Relaxed structures: Im-3m Na(110) on P6/mmm SrAg5(11-21)

9 cells of Na(110) on 2 of SrAg5(11-21), with [1-12] along [1-100]; the film is strained by −1.2% and −3.7% in the plane and +2.1% along its normal. The learned potential PET-MAD placed the film on the substrate, for up to three pairs of terminations. DFT then relaxed up to 6 Å on each side of the interface, with the rest of the substrate held and the rest of the film rigid, and the same atoms of each slab alone.

The interface (Ag50Na36Sr10), relaxed in r2SCAN+rVV10:
96
Lattice="6.6781 7.264 0 -7.9012 7.264 0 0 0 35.84" pbc="T T F"
Ag 0.46 6.276 6.922
Ag -0.152 13.54 6.922
Ag 0.651 1.592 7.816
Ag -0.753 4.04 7.825
Ag -2.144 6.479 7.816
Ag 5.145 6.479 7.816
Ag -4.704 7.673 7.826
Ag 2.585 7.673 7.826
Ag 0.04 8.856 7.816
Ag -1.365 11.304 7.825
Sr 2.824 4.104 7.852
Sr 2.213 11.368 7.852
Ag -2.517 9.012 8.982
Ag 4.772 9.012 8.982
Ag 0.322 3.024 10.216
Ag -2.215 4.246 10.224
Sr -7.25 6.669 10.208
Ag -3.599 6.688 10.217
Sr 0.039 6.669 10.208
Ag 3.69 6.688 10.217
Ag -5.028 9.117 10.223
Ag 2.262 9.117 10.223
Ag -0.29 10.288 10.216
Ag -2.827 11.51 10.224
Ag 2.531 4.372 11.406
Ag 1.92 11.636 11.406
Sr -2.226 2.046 12.605
Ag 1.419 2.046 12.605
Ag 0 4.468 12.605
Ag -2.532 5.678 12.605
Ag 4.758 5.678 12.605
Ag -5.064 6.889 12.605
Ag 2.226 6.889 12.605
Sr -2.838 9.31 12.605
Ag 0.807 9.31 12.605
Ag -0.611 11.732 12.605
Ag -7.616 7.012 13.779
Ag -0.333 6.994 13.793
Ag -0.057 2.32 14.939
Sr -5.058 4.67 15.03
Ag -1.485 4.705 15.05
Sr 2.218 4.67 14.995
Ag -2.921 7.127 14.959
Ag 4.394 7.113 14.971
Ag -5.415 8.343 15.028
Ag 1.879 8.303 15.015
Ag -0.645 9.543 14.968
Ag -2.043 11.958 14.998
Ag -2.579 2.37 16.177
Ag -3.164 9.627 16.182
Sr -0.618 7.16 17.134
Sr -7.816 7.279 17.096
Ag -0.299 3.647 17.43
Ag 4.411 4.916 17.396
Ag 2.978 7.289 17.428
Ag 1.55 9.746 17.43
Ag -0.928 10.957 17.395
Ag 2.276 2.589 17.46
Ag -4.329 7.281 17.453
Ag -2.953 4.807 17.586
Na 2.068 5.11 19.255
Na 3.857 9.445 19.372
Na 0.986 12.12 19.358
Na -2.966 9.999 19.451
Na 5.138 6.235 20.143
Na 0.597 8.598 20.145
Na -6.276 8.746 20.134
Na -3.125 6.662 20.168
Na -0.773 4.364 20.29
Na -0.9 1.783 22.92
Na 2.015 3.742 22.915
Na -3.541 4.191 22.86
Na -6.202 6.593 22.9
Na 2.649 7.531 22.85
Na -3.289 8.565 23.036
Na -0.589 6.235 23.072
Na -0.078 10.096 23.064
Na -2.689 12.32 23.198
Na -0.77 3.97 25.958
Na 2.333 5.584 25.958
Na -3.404 6.391 25.958
Na 5.438 7.198 25.958
Na -0.3 8.005 25.958
Na -6.038 8.812 25.958
Na 2.804 9.62 25.958
Na -2.934 10.427 25.958
Na 0.17 12.041 25.958
Na -1 1.952 28.912
Na 2.103 3.567 28.912
Na -3.634 4.374 28.912
Na -0.53 5.988 28.912
Na -6.268 6.795 28.912
Na 2.574 7.602 28.912
Na -3.164 8.409 28.912
Na -0.06 10.024 28.912
Na -2.694 12.445 28.912

The strained slab of Im-3m Na(110) alone (Na36), relaxed in r2SCAN+rVV10:
36
Lattice="6.6781 7.264 0 -7.9012 7.264 0 0 0 22.4" pbc="T T F"
Na -0.762 3.967 6.757
Na 2.341 5.581 6.757
Na -3.396 6.388 6.757
Na 5.445 7.195 6.757
Na -0.292 8.002 6.757
Na -6.03 8.81 6.757
Na 2.812 9.617 6.757
Na -2.926 10.424 6.757
Na 0.178 12.038 6.757
Na -1.002 1.949 9.71
Na 2.102 3.563 9.71
Na -3.636 4.37 9.71
Na -0.532 5.984 9.71
Na -6.27 6.792 9.71
Na 2.572 7.599 9.71
Na -3.166 8.406 9.71
Na -0.062 10.02 9.71
Na -2.695 12.441 9.71
Na -0.769 3.967 12.689
Na 2.335 5.581 12.689
Na -3.402 6.388 12.689
Na 5.439 7.196 12.689
Na -0.298 8.003 12.689
Na -6.036 8.81 12.689
Na 2.805 9.617 12.689
Na -2.932 10.424 12.689
Na 0.172 12.038 12.689
Na -0.999 1.95 15.643
Na 2.105 3.564 15.643
Na -3.632 4.371 15.643
Na -0.529 5.985 15.643
Na -6.266 6.793 15.643
Na 2.575 7.6 15.643
Na -3.162 8.407 15.643
Na -0.058 10.021 15.643
Na -2.692 12.442 15.643

The interface (Ag50Na36Sr10), relaxed in r2SCAN+rVV10:
96
Lattice="6.6781 7.264 0 -7.9012 7.264 0 0 0 34.56" pbc="T T F"
Ag 0.762 3.921 6.611
Ag -4.458 6.175 6.61
Ag 2.831 6.175 6.61
Ag 0.151 11.185 6.611
Sr -1.642 1.509 6.71
Ag -1.958 5.024 6.662
Ag -5.779 8.79 6.662
Sr -2.254 8.773 6.71
Ag 1.51 8.79 6.662
Ag -2.569 12.288 6.662
Ag 0.314 6.411 7.777
Ag -0.298 13.675 7.777
Ag 0.634 1.624 9.036
Sr -4.426 4.07 9.029
Ag -0.767 4.063 8.993
Sr 2.864 4.07 9.029
Ag -2.176 6.496 9.037
Ag 5.114 6.496 9.037
Ag -4.725 7.686 8.992
Ag 2.565 7.686 8.992
Ag 0.023 8.888 9.036
Ag -1.378 11.327 8.993
Ag -2.533 9.029 10.202
Ag 4.757 9.029 10.202
Ag 0.306 3.07 11.405
Ag -2.226 4.28 11.405
Sr -7.29 6.702 11.405
Ag -3.645 6.702 11.405
Sr 0 6.702 11.405
Ag 3.645 6.702 11.405
Ag -5.064 9.123 11.405
Ag 2.226 9.123 11.405
Ag -0.306 10.334 11.405
Ag -2.838 11.544 11.405
Ag -4.761 4.384 12.607
Ag 2.515 4.39 12.597
Ag -5.128 6.95 13.721
Ag 1.342 2.067 13.793
Ag -0.07 4.519 13.753
Ag 4.708 5.737 13.808
Ag 2.186 6.961 13.789
Sr -2.822 9.272 13.803
Sr 4.425 9.323 13.784
Ag 0.741 9.35 13.824
Ag -0.687 11.752 13.764
Ag -2.558 5.776 13.851
Ag -0.306 7.04 15.031
Ag -0.968 14.23 14.985
Sr 2.271 4.563 15.929
Sr -4.984 4.683 15.925
Ag -0.124 2.186 16.18
Ag -5.465 8.216 16.195
Ag -2.117 11.951 16.211
Ag -1.305 4.738 16.263
Ag 4.391 7.174 16.273
Ag 1.889 8.415 16.253
Ag -0.682 9.541 16.342
Ag -2.778 7.139 16.436
Ag -3.414 9.746 17.061
Ag -2.684 2.603 17.204
Na 0.199 6.812 18.179
Na -1.091 13.957 18.181
Na 0.196 2.987 18.953
Na -2.578 5.134 19.035
Na 1.282 10.392 19.019
Na -4.764 7.85 19.063
Na 4.036 4.555 19.164
Na 3.489 7.879 19.206
Na -1.707 9.18 19.291
Na 0.637 4.972 21.797
Na 0.159 0.685 21.876
Na -5.117 5.529 21.906
Na -2.474 3.098 21.972
Na -1.495 11.307 22.027
Na -2.104 7.183 22.108
Na 1.037 8.722 22.066
Na -4.684 9.712 22.058
Na 3.763 6.366 22.273
Na 0.383 2.759 25.003
Na 3.487 4.374 25.003
Na -2.251 5.181 25.003
Na 0.853 6.795 25.003
Na -4.884 7.602 25.003
Na 3.957 8.409 25.003
Na -1.78 9.216 25.003
Na 1.324 10.83 25.003
Na -1.31 13.252 25.003
Na 0.153 0.742 27.957
Na -2.48 3.163 27.957
Na 0.623 4.778 27.957
Na -5.114 5.585 27.957
Na 3.727 6.392 27.957
Na -2.01 7.199 27.957
Na 1.094 8.813 27.957
Na -4.644 9.62 27.957
Na -1.54 11.235 27.957
